Relaxed surfaces of ZnS2SeK4 (P21/c)

Miller indices refer to the conventional cell with roughly a = 8.7 Å, b = 7.9 Å, c = 15.6 Å, beta = 113.5°. A slab's termination, or an adsorbate's site, needn't be the most stable one. Unless it was free, the lattice is the bulk crystal's, which may come from another functional.

A (001) slab (16 K, 8 S, 4 Se and 4 Zn atoms), relaxed in r2SCAN with the first 12 atoms held:
32
Lattice="7.8651 0 0 0 8.6216 0 0 0 27.9853" pbc="T T F"
K 1.102 3.79 11.71
K 4.321 6.043 11.777
Se 5.74 2.886 11.904
K 7.215 0.237 13.128
S 1.396 6.504 13.059
K 3.221 0.533 13.258
K 7.154 4.569 14.727
K 3.283 4.865 14.857
S 5.329 7.22 14.927
Se 1.808 2.216 16.081
K 0.389 7.68 16.208
K 5.035 1.312 16.275
K 0.345 8.345 7.759
S 6.121 1.908 7.993
K 4.057 8.286 8.732
K 6.932 4.692 8.941
Se 2.082 5.821 9.182
K 3.59 3.025 9.279
Zn 6.787 1.326 10.109
S 6.503 7.545 10.344
S 1.431 0.997 10.505
Zn 0.972 7.25 10.875
Zn 4.904 6.473 17.111
S 5.364 4.105 17.48
S 2.57 6.179 17.641
Zn 2.855 3.776 17.876
K 7.522 2.077 18.706
Se 6.015 7.902 18.803
K 3 0.41 19.045
K 0.124 5.438 19.254
S 2.189 3.194 19.992
K 4.277 5.378 20.226
